Relaxed structures: Fm-3m CaSe(100) on Fd-3m Ge(100)

5 cells of CaSe(100) on 5 of Ge(100), with [03-1] along [01-3]; the film is strained by −4.4% and −4.4% in the plane and +1.4% along its normal. The learned potential PET-MAD placed the film on the substrate, for up to three pairs of terminations. DFT then relaxed up to 6 Å on each side of the interface, with the rest of the substrate held and the rest of the film rigid, and the same atoms of each slab alone.

The interface (35 Ca, 80 Ge, 10 H and 35 Se atoms), relaxed in r2SCAN+rVV10:
160
Lattice="4.0008 8.0016 0 -8.0016 4.0008 0 0 0 56" pbc="T T F"
H -2.807 2.016 6.509
H -1.188 2.007 6.514
H -6.807 6.016 6.509
H -5.189 6.008 6.514
H -2.807 6.016 6.509
H -1.188 6.008 6.514
H 1.194 6.016 6.509
H 2.812 6.008 6.514
H -2.807 10.017 6.509
H -1.188 10.009 6.514
Ge -3.996 2.009 7.454
Ge 0.005 2.009 7.454
Ge -3.996 6.01 7.454
Ge 0.005 6.01 7.454
Ge -3.996 10.011 7.454
Ge 0.003 0.008 8.831
Ge -3.997 4.009 8.831
Ge 0.003 4.009 8.831
Ge -3.997 8.01 8.831
Ge 0.003 8.01 8.831
Ge -5.998 4.005 10.24
Ge -1.997 4.005 10.24
Ge 2.004 4.005 10.24
Ge -1.997 8.006 10.24
Ge 2.004 8.006 10.24
Ge -1.999 2.005 11.661
Ge -6 6.005 11.661
Ge -1.999 6.005 11.661
Ge 2.001 6.005 11.661
Ge -2 10.006 11.661
Ge -4.001 2 13.078
Ge 0 2 13.078
Ge -4.001 6.001 13.078
Ge 0 6.001 13.078
Ge -4.001 10.002 13.078
Ge 0 0 14.492
Ge -4.001 4.001 14.492
Ge 0 4.001 14.492
Ge -4.001 8.002 14.492
Ge 0 8.002 14.492
Ge -6.001 4.001 15.907
Ge -2 4.001 15.907
Ge 2 4.001 15.907
Ge -2 8.002 15.907
Ge 2 8.002 15.907
Ge -2 2 17.321
Ge -6.001 6.001 17.321
Ge -2 6.001 17.321
Ge 2 6.001 17.321
Ge -2 10.002 17.321
Ge -4.001 2 18.736
Ge 0 2 18.736
Ge -4.001 6.001 18.736
Ge 0 6.001 18.736
Ge -4.001 10.002 18.736
Ge 0 0 20.15
Ge -4.001 4.001 20.15
Ge 0 4.001 20.15
Ge -4.001 8.002 20.15
Ge 0 8.002 20.15
Ge -6.001 4.001 21.565
Ge -2 4.001 21.565
Ge 2 4.001 21.565
Ge -2 8.002 21.565
Ge 2 8.002 21.565
Ge -2 2 22.979
Ge -6.001 6.001 22.979
Ge -2 6.001 22.979
Ge 2 6.001 22.979
Ge -2 10.002 22.979
Ge -0.011 1.959 24.381
Ge -3.996 2.091 24.38
Ge -3.982 5.997 24.431
Ge -0.005 6.063 24.401
Ge -4.001 9.916 24.378
Ge 0.004 4.004 25.736
Ge -3.99 11.908 25.736
Ge 0.019 8.132 25.797
Ge -3.978 4.026 25.905
Ge -4.001 7.966 25.888
Ge -6.062 4.011 27.216
Ge 1.933 3.97 27.214
Ge 2.039 7.939 27.193
Ge -1.983 8.142 27.324
Ge -1.924 3.963 27.37
Ge -0.942 6.075 28.158
Ge -0.979 1.885 28.434
Ge -6.437 5.986 28.621
Ge 1.529 5.975 28.592
Ge -1.401 10.145 28.684
Se -1.455 1.622 30.982
Se -3.049 10.396 30.974
Ca -1.015 4.441 31.41
Se -3.802 4.797 31.444
Ca -6.59 5.224 31.437
Ca 2.115 6.766 31.367
Se -0.696 7.231 31.432
Ca -3.49 7.588 31.379
Ca -0.245 10.024 31.42
Se 1.747 4.004 31.633
Se -1.043 4.405 34.423
Ca -3.837 4.833 34.377
Se -6.659 5.195 34.417
Se 2.187 6.855 34.377
Ca -0.639 7.21 34.381
Se -3.43 7.636 34.416
Se -0.229 10.018 34.391
Ca -3.029 10.409 34.407
Ca -1.435 1.631 34.469
Ca 1.766 4.025 34.452
Se -1.436 1.632 37.407
Se 1.764 4.033 37.407
Ca -1.036 4.433 37.407
Se -3.837 4.833 37.407
Ca -6.637 5.233 37.407
Ca 2.165 6.833 37.407
Se -0.636 7.233 37.407
Ca -3.437 7.633 37.407
Ca -0.236 10.034 37.407
Se -3.037 10.434 37.407
Ca -1.436 1.632 40.408
Ca 1.764 4.033 40.408
Se -1.036 4.433 40.408
Ca -3.837 4.833 40.408
Se -6.637 5.233 40.408
Se 2.165 6.833 40.408
Ca -0.636 7.233 40.408
Se -3.437 7.633 40.408
Se -0.236 10.034 40.408
Ca -3.037 10.434 40.408
Se -1.436 1.632 43.408
Se 1.764 4.033 43.408
Ca -1.036 4.433 43.408
Se -3.837 4.833 43.408
Ca -6.637 5.233 43.408
Ca 2.165 6.833 43.408
Se -0.636 7.233 43.408
Ca -3.437 7.633 43.408
Ca -0.236 10.034 43.408
Se -3.037 10.434 43.408
Ca -1.432 1.634 46.422
Ca 1.769 4.034 46.422
Se -1.033 4.434 46.381
Ca -3.833 4.834 46.422
Se -6.634 5.235 46.381
Se 2.168 6.835 46.381
Ca -0.632 7.235 46.422
Se -3.433 7.635 46.381
Se -0.233 10.036 46.381
Ca -3.032 10.435 46.422
Ca -1.031 4.435 49.315
Ca -6.632 5.235 49.315
Ca 2.17 6.835 49.315
Ca -3.431 7.635 49.315
Ca -0.231 10.036 49.315
Se -1.43 1.635 49.45
Se 1.77 4.035 49.45
Se -3.831 4.835 49.45
Se -0.63 7.236 49.45
Se -3.03 10.436 49.45

The strained slab of Fm-3m CaSe(100) alone (35 Ca and 35 Se atoms), relaxed in r2SCAN+rVV10:
70
Lattice="4.0008 8.0016 0 -8.0016 4.0008 0 0 0 32" pbc="T T F"
Se -1.434 1.778 6.961
Se 1.767 4.179 6.961
Se -3.834 4.979 6.961
Se -0.634 7.379 6.961
Se -3.034 10.58 6.961
Ca -4.235 2.178 7.094
Ca -1.034 4.579 7.094
Ca -6.635 5.379 7.094
Ca 2.167 6.979 7.094
Ca -3.435 7.779 7.094
Ca -1.436 1.777 9.98
Se -4.237 2.178 10.026
Ca 1.765 4.177 9.98
Se -1.036 4.578 10.026
Ca -3.836 4.978 9.98
Se -6.637 5.378 10.026
Se 2.164 6.979 10.026
Ca -0.636 7.378 9.98
Se -3.437 7.779 10.026
Ca -3.036 10.579 9.98
Se -1.438 1.777 12.995
Ca -4.238 2.178 12.995
Se 1.763 4.178 12.995
Ca -1.038 4.578 12.995
Se -3.838 4.978 12.995
Ca -6.639 5.378 12.995
Ca 2.163 6.978 12.995
Se -0.637 7.378 12.995
Ca -3.438 7.779 12.995
Se -3.038 10.579 12.995
Ca -1.438 1.777 15.996
Se -4.238 2.178 15.996
Ca 1.763 4.178 15.996
Se -1.038 4.578 15.996
Ca -3.838 4.978 15.996
Se -6.639 5.378 15.996
Se 2.163 6.978 15.996
Ca -0.637 7.378 15.996
Se -3.438 7.779 15.996
Ca -3.038 10.579 15.996
Se -1.438 1.777 18.997
Ca -4.238 2.178 18.997
Se 1.763 4.178 18.997
Ca -1.038 4.578 18.997
Se -3.838 4.978 18.997
Ca -6.639 5.378 18.997
Ca 2.163 6.978 18.997
Se -0.637 7.378 18.997
Ca -3.438 7.779 18.997
Se -3.038 10.579 18.997
Ca -1.433 1.779 22.01
Se -4.235 2.179 21.969
Ca 1.767 4.179 22.01
Se -1.034 4.58 21.969
Ca -3.834 4.979 22.01
Se -6.636 5.38 21.969
Se 2.166 6.98 21.969
Ca -0.633 7.38 22.01
Se -3.435 7.78 21.969
Ca -3.034 10.581 22.01
Ca -4.233 2.179 24.904
Ca -1.032 4.58 24.904
Ca -6.633 5.38 24.904
Ca 2.168 6.98 24.904
Ca -3.433 7.781 24.904
Se -1.432 1.78 25.039
Se 1.769 4.18 25.039
Se -3.832 4.98 25.039
Se -0.631 7.381 25.039
Se -3.032 10.581 25.039
